Relaxed structures: Fm-3m Rh(111) on Pm-3m SrHg(111)

13 cells of Rh(111) on 3 of SrHg(111), with [3-41] along [1-21]; the film is strained by +0.0% and +0.0% in the plane and +0.2% along its normal. The learned potential PET-MAD placed the film on the substrate, for up to three pairs of terminations. DFT then relaxed up to 6 Å on each side of the interface, with the rest of the substrate held and the rest of the film rigid, and the same atoms of each slab alone.

The interface (Hg18Rh78Sr18), relaxed in r2SCAN+rVV10:
114
Lattice="0 9.6721 0 -8.3763 -4.8361 0 0 0 38.4" pbc="T T F"
Sr -5.579 -0.001 6.506
Sr -8.371 4.835 6.506
Sr -2.787 4.835 6.506
Hg -8.374 -1.615 7.674
Hg -5.582 3.221 7.674
Hg -2.789 8.057 7.674
Sr -8.372 1.611 8.851
Sr -2.787 1.611 8.851
Sr -5.58 6.447 8.851
Hg -8.375 -4.836 9.912
Hg -5.582 0 9.912
Hg -2.79 4.836 9.912
Sr -8.373 -1.614 11.102
Sr -5.581 3.223 11.102
Sr -2.789 8.059 11.102
Hg -5.584 -3.224 12.231
Hg -2.792 1.612 12.231
Hg 0 6.448 12.231
Sr -5.584 0 13.371
Sr 0 0 13.371
Sr -2.792 4.836 13.371
Hg -8.261 -1.558 14.562
Hg -2.892 -1.559 14.604
Hg -5.562 3.099 14.561
Sr -2.65 1.709 15.65
Sr -5.577 6.278 15.646
Sr -0.145 6.528 15.652
Hg -5.578 -0.003 16.445
Hg -8.372 4.832 16.902
Sr -3.435 -1.505 18.421
Sr -7.958 -1.099 18.426
Sr -5.347 2.615 18.425
Hg -2.787 4.84 18.552
Hg -1.933 1.472 18.748
Hg -6.119 5.783 18.75
Hg -0.305 7.252 18.753
Rh -5.583 0.009 21.03
Rh -2.357 3.352 20.979
Rh -4.295 5.212 20.976
Rh -1.718 5.962 20.98
Rh -6.227 -2.548 21.079
Rh -3.051 0.725 21.077
Rh -0.404 1.493 21.059
Rh -7.47 1.836 21.079
Rh -6.882 4.442 21.061
Rh -1.088 8.588 21.061
Rh -3.66 -1.857 21.175
Rh -8.154 -0.728 21.174
Rh -4.936 2.599 21.177
Rh -8.368 -4.826 23.228
Rh -1.925 1.877 23.209
Rh -3.848 3.748 23.233
Rh -1.304 4.474 23.235
Rh -5.787 5.583 23.212
Rh -3.207 6.313 23.229
Rh -0.645 7.076 23.215
Rh -7.724 -2.231 23.255
Rh -5.158 -1.474 23.264
Rh -2.562 -0.73 23.257
Rh -7.072 0.385 23.266
Rh -4.5 1.116 23.265
Rh -6.449 2.989 23.259
Rh -7.293 -3.706 25.418
Rh -6.65 -1.099 25.432
Rh -4.068 -0.355 25.432
Rh -1.494 0.394 25.416
Rh -6.005 1.509 25.431
Rh -3.423 2.254 25.412
Rh -0.852 2.994 25.42
Rh -7.941 3.369 25.418
Rh -5.358 4.112 25.42
Rh -2.782 4.854 25.423
Rh -0.208 5.6 25.414
Rh -4.716 6.711 25.415
Rh -2.139 7.457 25.419
Rh -6.226 -2.592 27.617
Rh -3.648 -1.848 27.617
Rh -8.159 -0.732 27.617
Rh -5.581 0.012 27.617
Rh -3.004 0.756 27.617
Rh -0.426 1.5 27.617
Rh -7.514 1.872 27.617
Rh -4.937 2.616 27.617
Rh -2.36 3.36 27.617
Rh -6.87 4.476 27.617
Rh -4.293 5.22 27.617
Rh -1.715 5.964 27.617
Rh -1.071 8.568 27.617
Rh -8.37 -4.824 29.783
Rh -7.725 -2.22 29.783
Rh -5.148 -1.476 29.783
Rh -2.571 -0.732 29.783
Rh -7.081 0.384 29.783
Rh -4.504 1.128 29.783
Rh -1.926 1.872 29.783
Rh -6.436 2.988 29.783
Rh -3.859 3.732 29.783
Rh -1.282 4.476 29.783
Rh -5.792 5.592 29.783
Rh -3.215 6.336 29.783
Rh -0.638 7.08 29.783
Rh -7.298 -3.709 31.923
Rh -6.653 -1.105 31.923
Rh -4.076 -0.361 31.923
Rh -1.499 0.383 31.923
Rh -6.009 1.499 31.923
Rh -3.432 2.243 31.923
Rh -0.854 2.987 31.923
Rh -7.942 3.359 31.923
Rh -5.365 4.103 31.923
Rh -2.787 4.847 31.923
Rh -0.21 5.591 31.923
Rh -4.72 6.707 31.923
Rh -2.143 7.451 31.923

The strained slab of Fm-3m Rh(111) alone (Rh78), relaxed in r2SCAN+rVV10:
78
Lattice="0 9.6721 0 -8.3763 -4.8361 0 0 0 24" pbc="T T F"
Rh -6.226 -2.59 6.593
Rh -3.647 -1.846 6.593
Rh -8.158 -0.73 6.593
Rh -5.58 0.014 6.593
Rh -3.003 0.757 6.594
Rh -0.425 1.501 6.594
Rh -7.512 1.873 6.594
Rh -4.936 2.617 6.593
Rh -2.359 3.362 6.593
Rh -6.87 4.477 6.594
Rh -4.291 5.222 6.594
Rh -1.714 5.965 6.593
Rh -1.07 8.57 6.594
Rh -8.374 -4.821 8.734
Rh -7.73 -2.217 8.734
Rh -5.152 -1.473 8.733
Rh -2.575 -0.729 8.734
Rh -7.086 0.387 8.734
Rh -4.508 1.131 8.734
Rh -1.931 1.875 8.733
Rh -6.441 2.991 8.734
Rh -3.864 3.735 8.734
Rh -1.287 4.479 8.734
Rh -5.797 5.595 8.733
Rh -3.219 6.339 8.734
Rh -0.642 7.083 8.733
Rh -7.3 -3.704 10.899
Rh -6.656 -1.1 10.899
Rh -4.079 -0.355 10.898
Rh -1.501 0.388 10.899
Rh -6.012 1.505 10.899
Rh -3.434 2.249 10.899
Rh -0.857 2.992 10.899
Rh -7.945 3.365 10.899
Rh -5.368 4.109 10.899
Rh -2.79 4.853 10.9
Rh -0.213 5.596 10.899
Rh -4.723 6.713 10.899
Rh -2.146 7.457 10.899
Rh -6.227 -2.586 13.101
Rh -3.65 -1.842 13.101
Rh -8.16 -0.726 13.101
Rh -5.583 0.018 13.101
Rh -3.006 0.762 13.101
Rh -0.428 1.506 13.101
Rh -7.516 1.878 13.101
Rh -4.939 2.622 13.101
Rh -2.361 3.366 13.101
Rh -6.871 4.482 13.101
Rh -4.294 5.226 13.101
Rh -1.717 5.97 13.101
Rh -1.073 8.574 13.101
Rh -8.371 -4.818 15.268
Rh -7.727 -2.214 15.268
Rh -5.15 -1.47 15.268
Rh -2.572 -0.726 15.268
Rh -7.082 0.39 15.268
Rh -4.505 1.134 15.268
Rh -1.928 1.878 15.268
Rh -6.438 2.994 15.268
Rh -3.861 3.738 15.268
Rh -1.284 4.482 15.268
Rh -5.794 5.598 15.268
Rh -3.216 6.342 15.268
Rh -0.639 7.086 15.268
Rh -7.299 -3.703 17.407
Rh -6.655 -1.099 17.407
Rh -4.078 -0.355 17.407
Rh -1.5 0.389 17.407
Rh -6.011 1.505 17.407
Rh -3.433 2.249 17.407
Rh -0.856 2.993 17.407
Rh -7.944 3.365 17.407
Rh -5.366 4.109 17.407
Rh -2.789 4.853 17.407
Rh -0.212 5.597 17.407
Rh -4.722 6.713 17.407
Rh -2.145 7.457 17.407

The interface (Hg18Rh78Sr18), relaxed in r2SCAN+rVV10:
114
Lattice="0 9.6721 0 -8.3763 -4.8361 0 0 0 38.4" pbc="T T F"
Hg -8.373 -1.609 6.747
Hg -2.789 -1.609 6.747
Hg -5.581 3.227 6.747
Sr -5.58 -3.222 7.617
Sr -8.372 1.614 7.617
Sr -2.787 1.614 7.617
Hg -8.375 -4.835 8.757
Hg -5.583 0.001 8.757
Hg -2.791 4.837 8.757
Sr -8.374 -1.611 9.989
Sr -2.79 -1.611 9.989
Sr -5.582 3.225 9.989
Hg -5.585 -3.221 11.035
Hg -2.793 1.616 11.035
Hg -0.001 6.452 11.035
Sr -5.584 0 12.205
Sr 0 0 12.205
Sr -2.792 4.836 12.205
Hg -2.792 -1.612 13.345
Hg -5.584 3.224 13.345
Hg 0 3.224 13.345
Sr -8.365 1.612 14.527
Sr -2.78 1.608 14.544
Sr -5.575 6.441 14.563
Hg -5.532 -0.005 15.352
Hg -8.372 4.833 15.352
Hg -2.749 4.802 15.351
Sr -8.319 -1.538 16.814
Sr -5.672 3.229 16.825
Sr -2.752 7.973 16.823
Hg -2.791 1.598 17.996
Hg -5.58 -3.219 18.349
Hg -0.007 6.454 18.424
Sr -5.53 -0.012 18.487
Sr -0.009 0.069 18.486
Sr -2.842 4.78 18.485
Rh -6.694 -2.098 20.718
Rh -2.804 1.634 20.736
Rh -6.011 4.949 20.735
Rh -4.074 6.859 20.727
Rh -2.163 -0.978 20.758
Rh -7.329 0.507 20.812
Rh -5.372 2.374 20.755
Rh -7.947 3.096 20.809
Rh -0.867 3.479 20.765
Rh -1.501 6.11 20.806
Rh -4.686 -0.251 20.972
Rh -0.237 0.932 20.967
Rh -3.483 4.194 20.973
Rh -5.592 -3.207 22.916
Rh -8.158 -2.44 23.026
Rh -3.649 -1.37 23.034
Rh -6.253 -0.615 22.991
Rh -1.755 0.506 22.99
Rh -4.303 1.281 22.996
Rh -6.87 1.992 22.968
Rh -2.352 3.1 22.997
Rh -4.982 3.861 23.029
Rh -7.517 4.597 22.997
Rh -0.457 4.972 22.976
Rh -3.018 5.739 22.988
Rh -1.082 7.596 22.971
Rh -7.086 -3.571 25.167
Rh -5.162 -1.718 25.167
Rh -7.738 -0.966 25.182
Rh -3.231 0.151 25.179
Rh -5.804 0.891 25.168
Rh -1.291 2.003 25.181
Rh -3.867 2.755 25.182
Rh -6.451 3.493 25.183
Rh -1.936 4.613 25.17
Rh -4.516 5.359 25.163
Rh -0.002 6.472 25.156
Rh -2.579 7.217 25.184
Rh -0.649 9.074 25.167
Rh -6.665 -2.09 27.368
Rh -2.154 -0.974 27.368
Rh -4.732 -0.23 27.368
Rh -7.309 0.514 27.368
Rh -0.221 0.886 27.368
Rh -2.799 1.63 27.368
Rh -5.376 2.374 27.368
Rh -7.953 3.118 27.368
Rh -0.866 3.49 27.368
Rh -3.443 4.234 27.368
Rh -6.02 4.978 27.368
Rh -1.51 6.094 27.368
Rh -4.087 6.838 27.368
Rh -5.592 -3.209 29.535
Rh -8.17 -2.465 29.535
Rh -3.659 -1.349 29.535
Rh -6.237 -0.605 29.535
Rh -1.726 0.511 29.535
Rh -4.304 1.255 29.535
Rh -6.881 1.999 29.535
Rh -2.371 3.115 29.535
Rh -4.948 3.859 29.535
Rh -7.525 4.603 29.535
Rh -0.438 4.975 29.535
Rh -3.015 5.719 29.535
Rh -1.082 7.579 29.535
Rh -7.094 -3.58 31.674
Rh -5.161 -1.72 31.674
Rh -7.738 -0.976 31.674
Rh -3.228 0.14 31.674
Rh -5.805 0.884 31.674
Rh -1.295 2 31.674
Rh -3.872 2.744 31.674
Rh -6.45 3.488 31.674
Rh -1.939 4.604 31.674
Rh -4.516 5.348 31.674
Rh -0.006 6.464 31.674
Rh -2.583 7.208 31.674
Rh -0.651 9.068 31.674
